Relaxed point defects in ZnTiO3 (R3c)

Each is one defect in a periodic cell, named by the atoms that it adds and removes. Nearby atoms may have rearranged, and its site needn't be the most stable one. Unless it was free, the lattice is the bulk crystal's, which may come from another functional.

Sc in place of one Ti atom (O114ScTi37Zn38, charge -1), loosely relaxed in r2SCAN:
190
Lattice="7.6239 10.2706 4.584 12.7066 -1.4672 -4.584 -5.0826 11.7378 -4.584" pbc="T T T"
O 8.318 8.815 -7.61
O 6.016 10.397 -7.609
O 8.538 11.599 -7.609
Zn 5.093 8.785 -6.844
Zn 10.175 8.819 -6.843
Zn 7.603 13.205 -6.844
Sc 7.624 10.27 -6.173
Ti 10.164 5.869 -6.139
Ti 2.543 10.271 -6.139
Ti 10.165 14.67 -6.139
O 12.055 2.977 -5.262
O 9.178 4.539 -5.265
O 6.713 5.666 -5.266
O 11.805 5.667 -5.267
O 4.393 7.351 -5.254
O 9.514 7.366 -5.251
O 11.769 8.931 -5.254
O 1.547 8.952 -5.267
O -0.907 10.081 -5.263
O 4.164 10.087 -5.251
O 1.884 11.79 -5.265
O 12.067 11.783 -5.266
O 4.093 13.362 -5.266
O 9.195 13.359 -5.25
O 6.711 14.529 -5.255
O 11.811 14.482 -5.266
O 9.521 16.193 -5.267
O 11.726 17.754 -5.262
O 6.541 8.85 -5.226
O 9.396 10.043 -5.226
O 6.935 11.919 -5.226
Zn 10.164 2.928 -4.576
Zn 2.525 7.341 -4.569
Zn 7.622 7.327 -4.588
Zn 12.711 7.319 -4.569
Zn -0.004 11.741 -4.576
Zn 5.076 11.743 -4.588
Zn 10.174 11.741 -4.587
Zn 12.712 16.141 -4.576
Zn 7.636 16.151 -4.569
Ti 10.151 0.002 -3.857
Ti 7.62 4.405 -3.855
Ti 5.118 8.793 -3.855
Ti 10.155 8.839 -3.854
Ti -2.532 13.214 -3.857
Ti 2.545 13.205 -3.855
Ti 7.597 13.179 -3.854
Ti 12.704 13.2 -3.855
Ti 15.251 17.593 -3.858
Ti 12.709 4.395 -3.849
Ti -0.007 8.804 -3.849
Ti 10.168 17.612 -3.849
O 8.513 -0.188 -2.977
O 5.739 1.515 -2.972
O 10.804 1.526 -2.979
O 3.527 3.077 -2.977
O 8.602 3.087 -2.974
O 13.688 3.072 -2.966
O 5.983 4.21 -2.974
O 11.064 4.218 -2.977
O 3.189 5.902 -2.963
O 8.272 5.921 -2.975
O 13.367 5.91 -2.973
O 0.977 7.477 -2.973
O 11.17 7.481 -2.979
O -1.642 8.619 -2.967
O 3.435 8.595 -2.979
O 8.525 8.612 -2.961
O 13.624 8.614 -2.962
O 0.662 10.318 -2.978
O 5.736 10.319 -2.961
O 15.902 10.319 -2.977
O -1.54 11.889 -2.978
O 3.533 11.884 -2.975
O 8.61 11.881 -2.961
O 13.694 11.88 -2.974
O 0.914 13.016 -2.974
O 11.067 13.007 -2.975
O 16.149 13.016 -2.972
O -1.878 14.73 -2.978
O 3.195 14.722 -2.974
O 8.267 14.736 -2.979
O 13.357 14.709 -2.974
O 0.984 16.281 -2.972
O 6.058 16.296 -2.963
O 11.146 16.276 -2.978
O 16.237 16.27 -2.978
O 3.443 17.416 -2.977
O 8.529 17.424 -2.973
O 13.608 17.397 -2.979
O 10.827 19.121 -2.966
O 6.056 7.471 -2.929
O 10.832 10.312 -2.93
O 5.984 13.029 -2.929
Zn 7.626 1.475 -2.287
Zn 0.004 5.865 -2.282
Zn 5.075 5.861 -2.278
Zn 10.167 5.886 -2.303
Zn 15.249 5.874 -2.282
Zn 2.555 10.26 -2.302
Zn 7.623 10.271 -2.277
Zn 12.717 10.268 -2.278
Zn 0.006 14.667 -2.287
Zn 5.079 14.683 -2.278
Zn 10.149 14.665 -2.302
Zn 15.24 14.67 -2.287
Zn 7.618 19.073 -2.282
Ti 0.003 2.932 -1.558
Ti 5.084 2.937 -1.563
Ti 10.169 2.947 -1.556
Ti 2.548 7.344 -1.567
Ti 7.62 7.338 -1.558
Ti 12.696 7.337 -1.567
Ti 17.788 7.339 -1.558
Ti 0.008 11.727 -1.556
Ti 5.085 11.739 -1.558
Ti 10.165 11.733 -1.558
Ti 15.244 11.737 -1.563
Ti 2.543 16.136 -1.563
Ti 7.627 16.129 -1.567
Ti 12.693 16.136 -1.557
Ti 5.079 20.538 -1.558
O 1.89 0.048 -0.688
O 4.103 1.613 -0.689
O 6.719 2.749 -0.681
O 1.652 2.752 -0.701
O 4.43 4.451 -0.681
O 9.505 4.463 -0.687
O 1.555 6.015 -0.682
O 6.642 6.013 -0.67
O 11.722 6.016 -0.678
O 4.179 7.141 -0.676
O 9.263 7.15 -0.681
O 14.344 7.142 -0.682
O 1.891 8.849 -0.678
O 6.972 8.851 -0.672
O 12.057 8.851 -0.676
O 17.121 8.858 -0.701
O 4.102 10.411 -0.681
O 9.18 10.415 -0.673
O 14.261 10.414 -0.682
O 19.344 10.415 -0.688
O 1.654 11.545 -0.687
O 6.721 11.545 -0.673
O 11.802 11.549 -0.67
O 16.883 11.549 -0.691
O 14.591 13.247 -0.68
O 4.429 13.25 -0.67
O 9.508 13.251 -0.681
O 1.563 14.815 -0.68
O 6.637 14.819 -0.676
O 11.714 14.803 -0.687
O 4.181 15.947 -0.682
O 9.26 15.947 -0.678
O 1.887 17.649 -0.69
O 6.974 17.655 -0.682
O 4.1 19.201 -0.701
O 1.639 20.348 -0.689
Zn 2.539 4.408 0.004
Zn 7.623 4.405 0.003
Zn 5.082 8.799 0.003
Zn 10.169 8.804 0.002
Zn 15.243 8.797 0.004
Zn 2.545 13.203 0.003
Zn 7.621 13.207 0.002
Zn 12.704 13.202 0.004
Zn 5.09 17.604 0.004
Ti 5.082 5.869 0.736
Ti 10.164 5.872 0.728
Ti 2.543 10.269 0.729
Ti 7.623 10.27 0.735
Ti 12.706 10.27 0.736
Ti 5.082 14.672 0.736
Ti 10.162 14.67 0.729
O 3.445 5.682 1.612
O 5.737 7.384 1.611
O 10.819 7.39 1.605
O 3.532 8.944 1.606
O 8.609 8.948 1.612
O 13.688 8.946 1.611
O 5.986 10.079 1.612
O 11.068 10.08 1.611
O 8.276 11.785 1.611
O 6.068 13.348 1.611
O 8.521 14.478 1.606
O 5.739 16.184 1.611
Zn 7.624 7.336 2.292
Zn 5.082 11.737 2.292
Zn 10.165 11.738 2.292
Zn 7.625 10.27 4.583

Sc in place of one Ti atom (O114ScTi37Zn38, charge +1), relaxed in r2SCAN:
190
Lattice="7.6239 10.2706 4.584 12.7066 -1.4672 -4.584 -5.0826 11.7378 -4.584" pbc="T T T"
O 8.529 11.644 -7.65
O 6.064 10.421 -7.635
O 8.087 8.609 -7.203
Zn 5.108 8.786 -7.006
Zn 7.597 13.289 -6.861
Zn 10.224 8.786 -6.724
Ti 2.566 10.247 -6.15
Sc 7.707 10.513 -6.201
Ti 10.177 5.843 -6.132
Ti 10.153 14.668 -6.142
O 7.184 8.529 -6.006
O 12.059 2.983 -5.253
O 9.18 4.53 -5.252
O 6.709 5.639 -5.274
O 11.827 5.65 -5.267
O 4.5 7.434 -5.281
O 4.292 10.026 -5.308
O -0.903 10.079 -5.254
O 12.075 11.786 -5.259
O 4.083 13.375 -5.252
O 9.175 13.359 -5.258
O 11.8 14.457 -5.269
O 9.52 16.191 -5.259
O 11.707 17.759 -5.27
O 9.6 7.337 -5.211
O 1.602 8.945 -5.235
O 11.788 8.937 -5.223
O 9.417 10.078 -5.21
O 1.927 11.761 -5.249
O 6.886 11.974 -5.198
O 6.706 14.558 -5.244
Zn 10.171 2.928 -4.567
Zn 2.553 7.304 -4.617
Zn 0.027 11.723 -4.573
Zn 5.036 11.75 -4.572
Zn 12.627 16.115 -4.611
Zn 7.634 16.166 -4.563
Zn 7.7 7.232 -4.524
Zn 12.707 7.315 -4.539
Zn 10.194 11.774 -4.549
Ti 15.172 17.393 -3.973
Ti 10.147 0.027 -3.856
Ti -2.494 13.202 -3.872
Ti 2.539 13.203 -3.858
Ti 7.62 4.372 -3.842
Ti 12.695 4.413 -3.841
Ti -0.001 8.797 -3.832
Ti 4.932 8.799 -3.805
Ti 10.171 8.856 -3.824
Ti 7.596 13.203 -3.826
Ti 12.711 13.192 -3.842
Ti 10.142 17.603 -3.848
O 6.096 7.513 -3.084
O 5.767 10.292 -3.051
O 13.53 17.326 -3.08
O 8.53 -0.194 -2.955
O 10.803 1.54 -2.97
O 3.532 3.092 -2.968
O 8.596 3.077 -2.955
O 13.707 3.093 -2.971
O 5.979 4.209 -2.959
O 11.061 4.222 -2.964
O 8.279 5.909 -2.972
O 13.358 5.914 -2.957
O 3.207 5.953 -2.996
O 0.987 7.484 -2.952
O -1.65 8.62 -2.957
O 8.511 8.625 -2.989
O 0.649 10.323 -2.972
O 15.908 10.313 -2.956
O -1.575 11.862 -2.952
O 3.541 11.877 -2.982
O 13.698 11.873 -2.959
O 0.906 13.008 -2.977
O 11.068 13.002 -2.964
O 16.153 13.001 -2.964
O -1.879 14.721 -2.977
O 3.203 14.717 -2.961
O 13.349 14.693 -2.959
O 8.262 14.764 -2.969
O 16.213 16.226 -2.979
O 0.992 16.278 -2.997
O 11.112 16.278 -2.958
O 3.427 17.425 -2.968
O 8.513 17.441 -2.962
O 10.82 19.126 -2.981
O 5.74 1.508 -2.944
O 11.176 7.492 -2.945
O 3.396 8.648 -2.919
O 13.631 8.618 -2.934
O 10.842 10.315 -2.889
O 8.609 11.897 -2.949
O 5.987 13.035 -2.899
O 6.049 16.312 -2.944
Zn 7.628 1.462 -2.27
Zn 0.001 5.871 -2.29
Zn 5.101 5.896 -2.316
Zn 10.169 5.891 -2.291
Zn 15.241 5.875 -2.277
Zn 7.614 10.287 -2.269
Zn 12.726 10.268 -2.255
Zn 15.239 14.633 -2.264
Zn 0.006 14.673 -2.292
Zn 5.097 14.69 -2.275
Zn 10.146 14.661 -2.296
Zn 7.602 19.083 -2.269
Zn 2.511 10.316 -2.225
Ti 5.08 2.942 -1.556
Ti 0.014 2.962 -1.569
Ti 17.78 7.339 -1.556
Ti 7.63 7.359 -1.561
Ti 5.08 11.753 -1.554
Ti 2.562 16.075 -1.604
Ti 7.624 16.136 -1.56
Ti 12.716 16.128 -1.574
Ti 10.163 2.963 -1.536
Ti 2.513 7.315 -1.526
Ti 12.685 7.347 -1.54
Ti 0.005 11.739 -1.544
Ti 10.17 11.734 -1.532
Ti 15.243 11.722 -1.546
Ti 5.073 20.545 -1.525
O 4.097 1.59 -0.676
O 1.66 2.737 -0.722
O 6.712 2.741 -0.664
O 4.425 4.443 -0.675
O 9.488 4.477 -0.672
O 1.565 5.993 -0.662
O 6.618 6.032 -0.72
O 11.705 6.027 -0.652
O 4.183 7.143 -0.698
O 14.336 7.138 -0.672
O 9.248 7.17 -0.674
O 17.127 8.848 -0.686
O 6.957 8.853 -0.682
O 4.105 10.413 -0.686
O 9.176 10.414 -0.659
O 14.258 10.409 -0.652
O 19.31 10.456 -0.717
O 1.656 11.548 -0.674
O 6.72 11.536 -0.679
O 16.876 11.552 -0.671
O 4.428 13.243 -0.661
O 14.588 13.237 -0.663
O 9.512 13.266 -0.668
O 1.565 14.808 -0.681
O 6.636 14.829 -0.67
O 11.716 14.832 -0.678
O 9.258 15.95 -0.674
O 4.176 15.953 -0.679
O 1.851 17.616 -0.716
O 6.986 17.674 -0.67
O 1.839 0.016 -0.626
O 1.886 8.839 -0.65
O 12.058 8.852 -0.628
O 11.798 11.552 -0.633
O 4.074 19.238 -0.583
O 1.646 20.337 -0.649
Zn 2.543 4.379 0.016
Zn 7.603 4.424 -0.029
Zn 5.071 8.801 0.01
Zn 10.167 8.813 0.034
Zn 15.242 8.789 -0.002
Zn 2.549 13.2 0.03
Zn 7.619 13.208 -0.008
Zn 12.699 13.21 0.01
Zn 5.109 17.604 0.012
Ti 5.068 5.867 0.726
Ti 10.158 5.875 0.744
Ti 7.622 10.276 0.739
Ti 5.081 14.674 0.74
Ti 10.17 14.681 0.732
Ti 2.541 10.265 0.753
Ti 12.705 10.269 0.77
O 3.451 5.685 1.619
O 5.729 7.383 1.609
O 10.786 7.391 1.647
O 3.537 8.943 1.614
O 8.605 8.953 1.638
O 5.992 10.076 1.628
O 8.275 11.786 1.611
O 6.08 13.359 1.598
O 8.533 14.494 1.614
O 5.743 16.189 1.608
O 13.701 8.947 1.657
O 11.061 10.082 1.66
Zn 7.609 7.344 2.234
Zn 5.094 11.748 2.284
Zn 10.16 11.754 2.284
Zn 7.546 10.318 4.477

Y in place of one Ti atom (O48Ti15YZn16, charge +1), loosely relaxed in r2SCAN:
80
Lattice="-5.0826 -8.8034 0 -10.1652 0 0 -5.0826 -2.9345 -9.1681" pbc="T T T"
Zn -12.722 -7.336 -9.145
Zn -10.166 -2.958 -9.148
Ti -12.753 -10.228 -8.474
Ti -15.326 -6.086 -8.536
Ti -17.761 -10.276 -8.422
Ti -10.214 -5.857 -8.432
O -9.295 -10.331 -7.67
O -6.822 -6.177 -7.687
O -6.69 -2.801 -7.694
O -14.348 -10.467 -7.552
O -12.073 -8.73 -7.572
O -14.295 -7.249 -7.55
O -9.209 -7.154 -7.556
O -11.851 -6.028 -7.551
O -9.518 -4.344 -7.574
O -17.144 -8.795 -7.517
O -11.72 -2.806 -7.511
O -14.77 -4.63 -7.208
Zn -7.604 -4.456 -7.043
Zn -10.209 -8.686 -6.873
Zn -15.253 -8.843 -6.835
Zn -12.642 -4.403 -6.715
Ti -7.621 -7.362 -6.155
Ti -12.697 -7.327 -6.116
Ti -10.105 -2.964 -6.147
Y -5.079 -2.7 -6.059
O -5.539 -4.807 -6.033
O -8.634 -8.661 -5.281
O -11.055 -7.427 -5.265
O -8.168 -5.768 -5.279
O -8.357 -3.184 -5.327
O -15.813 -10.264 -5.225
O -13.716 -8.617 -5.229
O -16.179 -7.598 -5.248
O -13.272 -5.833 -5.191
O -11.006 -4.26 -5.205
O -13.332 -3.131 -5.195
O -11.037 -9.882 -5.132
Zn -17.723 -10.203 -4.554
Zn -10.092 -5.882 -4.605
Zn -15.169 -5.994 -4.514
Zn -7.746 -1.455 -4.519
Ti -15.251 -8.806 -3.851
Ti -10.243 -8.78 -3.804
Ti -7.748 -4.391 -3.804
Ti -12.676 -4.345 -3.815
O -6.579 -5.68 -3.094
O -6.922 -2.896 -3.05
O -6.718 -9.005 -2.967
O -14.603 -7.297 -2.959
O -9.475 -7.201 -2.999
O -4.183 -4.56 -2.988
O -9.148 -1.322 -2.95
O -4.112 -1.3 -2.997
O -11.669 -5.704 -2.944
O -9.268 -4.525 -2.89
O -12.037 -2.879 -2.866
O -11.806 -8.917 -2.792
Zn -12.733 -7.253 -2.298
Zn -7.592 -7.307 -2.335
Zn -5.089 -2.901 -2.261
Zn -10.18 -2.872 -2.243
Ti -10.193 -5.95 -1.583
Ti -5.088 -5.818 -1.579
Ti -2.565 -1.456 -1.546
Ti -7.651 -1.416 -1.507
O -6.126 -7.134 -0.763
O -8.312 -8.734 -0.716
O -13.603 -6.058 -0.735
O -8.542 -6.042 -0.699
O -10.858 -4.404 -0.684
O -5.759 -4.34 -0.676
O -3.581 -2.763 -0.689
O -6.015 -1.666 -0.668
O -13.437 -8.804 -0.57
O -11.167 -7.218 -0.642
O -8.654 -2.776 -0.609
O -11.079 -1.651 -0.631
Zn -5.193 -8.73 -0.076
Zn -2.632 -4.402 -0.035

Y in place of one Ti atom (O48Ti15YZn16, charge +3), loosely relaxed in r2SCAN:
80
Lattice="-5.0826 -8.8034 0 -10.1652 0 0 -5.0826 -2.9345 -9.1681" pbc="T T T"
Zn -12.705 -7.35 -9.157
Zn -7.64 -7.287 -9.155
Zn -15.246 -11.701 -9.145
Ti -12.726 -10.284 -8.46
Ti -17.727 -10.178 -8.512
Ti -10.165 -5.814 -8.487
Ti -15.243 -5.888 -8.402
O -9.236 -10.069 -7.777
O -14.38 -10.469 -7.561
O -17.099 -8.67 -7.558
O -14.228 -7.251 -7.555
O -9.055 -7.043 -7.57
O -14.32 -4.536 -7.633
O -6.781 -2.847 -7.648
O -11.776 -2.74 -7.556
O -12.045 -8.807 -7.53
O -11.754 -6.136 -7.544
O -9.561 -4.303 -7.55
O -6.649 -5.952 -7.399
Zn -10.162 -8.53 -7.03
Zn -15.247 -8.813 -6.895
Zn -12.535 -4.476 -6.801
Zn -7.726 -4.368 -6.83
Y -4.851 -2.842 -6.579
Ti -12.761 -7.39 -6.153
Ti -10.186 -2.89 -6.16
Ti -7.587 -7.319 -6.138
O -15.905 -10.181 -5.268
O -8.659 -8.7 -5.287
O -11.035 -7.683 -5.297
O -11.113 -4.305 -5.288
O -13.702 -8.695 -5.244
O -16.139 -7.488 -5.226
O -13.355 -5.881 -5.243
O -8.271 -5.799 -5.214
O -13.364 -3.176 -5.202
O -8.604 -3.112 -5.194
O -6.198 -3.905 -5.057
O -6.008 -2.473 -4.792
Zn -17.763 -10.252 -4.552
Zn -10.211 -5.929 -4.647
Zn -15.186 -5.911 -4.444
Zn -7.758 -1.497 -4.441
Ti -15.274 -8.791 -3.878
Ti -10.068 -8.691 -3.812
Ti -12.669 -4.366 -3.845
Ti -7.745 -4.46 -3.741
O -11.781 -9.119 -3.086
O -11.661 -5.798 -3.038
O -6.602 -5.74 -3.024
O -4.206 -4.581 -3.013
O -4.08 -1.332 -3.011
O -6.707 -8.998 -2.949
O -14.579 -7.324 -2.937
O -9.458 -7.27 -2.944
O -9.362 -4.582 -2.91
O -12.031 -2.918 -2.891
O -9.198 -1.317 -2.945
O -7.098 -3.035 -2.702
Zn -12.662 -7.388 -2.364
Zn -5.134 -2.914 -2.422
Zn -7.582 -7.31 -2.242
Zn -10.176 -2.905 -2.202
Ti -5.031 -5.804 -1.553
Ti -2.593 -1.474 -1.559
Ti -10.198 -5.817 -1.54
Ti -7.606 -1.522 -1.519
O -13.536 -5.975 -0.797
Zn -15.252 -8.78 -0.653
O -13.335 -8.705 -0.746
O -8.309 -8.737 -0.727
O -11.155 -7.199 -0.719
O -6.096 -7.152 -0.728
O -8.542 -6.04 -0.694
O -8.645 -2.81 -0.67
O -3.556 -2.77 -0.689
O -11.079 -1.668 -0.665
O -5.716 -4.354 -0.631
O -10.849 -4.345 -0.616
O -5.98 -1.623 -0.649

Y in place of one Ti atom (O48Ti15YZn16, charge +2, atomic moments summing to 0.9 μB), loosely relaxed in r2SCAN:
80
Lattice="-5.0826 -8.8034 0 -10.1652 0 0 -5.0826 -2.9345 -9.1681" pbc="T T T"
Zn -12.721 -7.335 -9.154
Zn -10.175 -2.956 -9.152
Ti -15.327 -6.093 -8.563
Ti -12.751 -10.232 -8.471
Ti -17.768 -10.275 -8.415
Ti -10.228 -5.859 -8.437
O -6.835 -6.153 -7.683
O -6.686 -2.811 -7.683
O -9.295 -10.333 -7.649
O -12.075 -8.728 -7.573
O -9.214 -7.154 -7.553
O -11.865 -6.025 -7.556
O -9.54 -4.338 -7.58
O -14.346 -10.462 -7.545
O -17.149 -8.776 -7.519
O -14.304 -7.239 -7.541
O -11.713 -2.791 -7.508
O -14.733 -4.628 -7.218
Zn -7.64 -4.448 -7.059
Zn -10.207 -8.689 -6.866
Zn -15.259 -8.841 -6.835
Zn -12.601 -4.398 -6.695
Ti -10.099 -2.953 -6.153
Ti -7.627 -7.364 -6.146
Ti -12.71 -7.346 -6.134
O -5.467 -4.877 -6.077
Y -5.09 -2.701 -6.048
O -8.632 -8.654 -5.268
O -16.173 -7.596 -5.25
O -11.059 -7.41 -5.272
O -8.161 -5.759 -5.281
O -8.351 -3.186 -5.341
O -15.82 -10.263 -5.225
O -11.037 -9.85 -5.151
O -13.72 -8.622 -5.235
O -13.27 -5.85 -5.169
O -11.013 -4.272 -5.216
O -13.331 -3.147 -5.2
Zn -10.084 -5.878 -4.59
Zn -17.733 -10.208 -4.549
Zn -15.141 -6.02 -4.497
Zn -7.741 -1.453 -4.516
Ti -15.261 -8.818 -3.854
Ti -10.237 -8.775 -3.794
Ti -7.751 -4.393 -3.802
Ti -12.668 -4.344 -3.795
O -6.569 -5.682 -3.106
O -6.911 -2.894 -3.079
O -6.722 -9.007 -2.965
O -14.603 -7.296 -2.964
O -9.471 -7.191 -3.004
O -4.186 -4.561 -2.993
O -9.145 -1.317 -2.953
O -4.117 -1.304 -3.001
O -11.668 -5.703 -2.938
O -9.276 -4.522 -2.894
O -12.037 -2.872 -2.864
O -11.808 -8.914 -2.794
Zn -7.587 -7.305 -2.332
Zn -12.733 -7.25 -2.298
Zn -10.176 -2.866 -2.255
Zn -5.093 -2.903 -2.258
Ti -10.191 -5.954 -1.581
Ti -5.089 -5.816 -1.576
Ti -2.568 -1.457 -1.536
Ti -7.656 -1.407 -1.502
O -6.13 -7.136 -0.763
O -8.315 -8.736 -0.708
O -13.604 -6.058 -0.733
O -8.542 -6.043 -0.696
O -10.868 -4.406 -0.674
O -5.76 -4.338 -0.678
O -3.583 -2.766 -0.686
O -6.019 -1.668 -0.672
O -13.44 -8.803 -0.559
O -11.169 -7.214 -0.641
O -8.659 -2.783 -0.621
O -11.074 -1.654 -0.626
Zn -5.194 -8.727 -0.073
Zn -2.643 -4.404 -0.013

Y in place of one Ti atom (O114Ti37YZn38, charge -1), loosely relaxed in r2SCAN:
190
Lattice="7.6239 10.2706 4.584 12.7066 -1.4672 -4.584 -5.0826 11.7378 -4.584" pbc="T T T"
O 8.375 8.787 -7.662
O 5.963 10.361 -7.661
O 8.533 11.663 -7.661
Zn 5.049 8.747 -6.861
Zn 10.229 8.802 -6.862
Zn 7.592 13.261 -6.862
Ti 10.162 5.862 -6.145
Ti 2.537 10.275 -6.145
Y 7.624 10.27 -6.113
Ti 10.171 14.672 -6.145
O 12.054 2.972 -5.261
O 9.174 4.541 -5.262
O 6.698 5.639 -5.269
O 11.801 5.658 -5.272
O 4.341 7.318 -5.253
O 9.525 7.37 -5.264
O 11.823 8.903 -5.253
O 1.54 8.959 -5.272
O -0.912 10.083 -5.26
O 4.162 10.074 -5.264
O 1.888 11.793 -5.263
O 12.097 11.785 -5.27
O 4.076 13.387 -5.269
O 9.185 13.366 -5.264
O 11.81 14.477 -5.262
O 6.708 14.59 -5.253
O 9.53 16.195 -5.272
O 11.729 17.756 -5.261
O 6.479 8.709 -5.202
O 9.548 10.059 -5.203
O 6.845 12.042 -5.203
Zn 10.166 2.931 -4.574
Zn 2.496 7.342 -4.562
Zn 7.648 7.265 -4.564
Zn 12.724 7.293 -4.562
Zn -0.002 11.738 -4.574
Zn 5.01 11.753 -4.564
Zn 10.215 11.793 -4.564
Zn 12.709 16.141 -4.574
Zn 7.652 16.176 -4.562
Ti 10.137 0.004 -3.872
Ti 7.613 4.39 -3.858
Ti 12.708 4.404 -3.859
Ti 0.001 8.8 -3.859
Ti -2.524 13.227 -3.872
Ti 2.536 13.22 -3.858
Ti 12.722 13.201 -3.858
Ti 10.162 17.607 -3.859
Ti 15.257 17.579 -3.872
Ti 5.108 8.766 -3.837
Ti 10.184 8.844 -3.837
Ti 7.579 13.201 -3.837
O 8.504 -0.185 -2.978
O 5.741 1.515 -2.966
O 10.795 1.53 -2.985
O 3.528 3.076 -2.978
O 8.595 3.09 -2.975
O 13.697 3.092 -2.972
O 5.977 4.207 -2.971
O 11.061 4.221 -2.987
O 3.174 5.886 -2.953
O 8.265 5.926 -2.987
O 13.372 5.907 -2.976
O 0.971 7.474 -2.975
O 11.198 7.463 -2.973
O -1.63 8.6 -2.972
O 3.405 8.578 -2.974
O 8.524 8.618 -2.981
O 13.645 8.608 -2.953
O 0.667 10.318 -2.987
O 5.743 10.316 -2.981
O 15.901 10.32 -2.978
O -1.531 11.894 -2.985
O 3.541 11.887 -2.987
O 8.604 11.876 -2.98
O 13.698 11.876 -2.971
O 0.92 13.019 -2.974
O 11.066 12.998 -2.987
O 16.147 13.017 -2.966
O -1.87 14.736 -2.979
O 3.197 14.728 -2.971
O 13.357 14.701 -2.975
O 8.268 14.77 -2.974
O 0.983 16.278 -2.966
O 6.052 16.316 -2.953
O 11.143 16.271 -2.987
O 16.238 16.26 -2.978
O 3.442 17.414 -2.978
O 8.528 17.43 -2.975
O 13.607 17.386 -2.985
O 10.804 19.119 -2.973
O 6.026 7.457 -2.877
O 10.859 10.293 -2.877
O 5.986 13.06 -2.877
Zn 7.627 1.477 -2.286
Zn 5.052 5.843 -2.269
Zn 0.004 5.86 -2.286
Zn 10.163 5.888 -2.309
Zn 15.253 5.877 -2.286
Zn 2.559 10.262 -2.309
Zn 7.624 10.27 -2.254
Zn 12.743 10.257 -2.269
Zn 0.007 14.664 -2.286
Zn 5.075 14.711 -2.269
Zn 10.15 14.661 -2.309
Zn 15.237 14.669 -2.287
Zn 7.614 19.074 -2.286
Ti 0.007 2.935 -1.562
Ti 5.083 2.935 -1.566
Ti 10.173 2.962 -1.555
Ti 2.547 7.345 -1.565
Ti 7.61 7.334 -1.554
Ti 12.695 7.336 -1.565
Ti 17.784 7.341 -1.562
Ti 0.02 11.716 -1.555
Ti 5.088 11.749 -1.554
Ti 10.172 11.726 -1.554
Ti 15.246 11.736 -1.566
Ti 2.542 16.138 -1.566
Ti 7.629 16.129 -1.565
Ti 12.678 16.132 -1.555
Ti 5.08 20.534 -1.562
O 1.893 0.051 -0.699
O 4.108 1.612 -0.693
O 1.665 2.765 -0.724
O 6.714 2.754 -0.673
O 4.433 4.451 -0.681
O 9.499 4.48 -0.694
O 1.544 6.013 -0.688
O 6.647 6.013 -0.657
O 11.722 6.024 -0.672
O 4.167 7.135 -0.663
O 14.351 7.134 -0.688
O 9.265 7.156 -0.693
O 1.898 8.844 -0.672
O 12.068 8.844 -0.664
O 6.971 8.855 -0.672
O 17.103 8.862 -0.725
O 4.107 10.406 -0.693
O 9.177 10.412 -0.672
O 14.259 10.416 -0.68
O 19.34 10.416 -0.698
O 1.671 11.542 -0.693
O 6.724 11.544 -0.672
O 11.799 11.553 -0.657
O 16.88 11.554 -0.693
O 4.425 13.245 -0.658
O 9.501 13.249 -0.693
O 14.588 13.241 -0.674
O 1.569 14.816 -0.674
O 6.637 14.831 -0.663
O 11.701 14.789 -0.693
O 4.18 15.944 -0.68
O 9.252 15.943 -0.672
O 1.884 17.645 -0.694
O 6.977 17.664 -0.689
O 4.104 19.183 -0.724
O 1.639 20.344 -0.698
Zn 2.54 4.419 -0.004
Zn 7.626 4.408 0.004
Zn 5.08 8.795 0
Zn 10.174 8.804 0
Zn 15.233 8.792 -0.004
Zn 2.546 13.2 0.004
Zn 7.619 13.211 0
Zn 12.7 13.203 0.004
Zn 5.1 17.598 -0.004
Ti 5.085 5.868 0.74
Ti 10.163 5.877 0.724
Ti 2.549 10.267 0.724
Ti 7.623 10.27 0.738
Ti 12.705 10.273 0.741
Ti 5.081 14.669 0.74
Ti 10.158 14.666 0.724
O 3.447 5.684 1.61
O 5.739 7.382 1.61
O 10.818 7.398 1.596
O 3.539 8.94 1.597
O 8.609 8.95 1.611
O 13.684 8.946 1.61
O 5.987 10.077 1.611
O 11.068 10.082 1.61
O 8.275 11.784 1.61
O 6.064 13.347 1.611
O 8.514 14.472 1.597
O 5.741 16.181 1.61
Zn 7.626 7.335 2.285
Zn 5.08 11.735 2.285
Zn 10.164 11.74 2.285
Zn 7.624 10.269 4.542
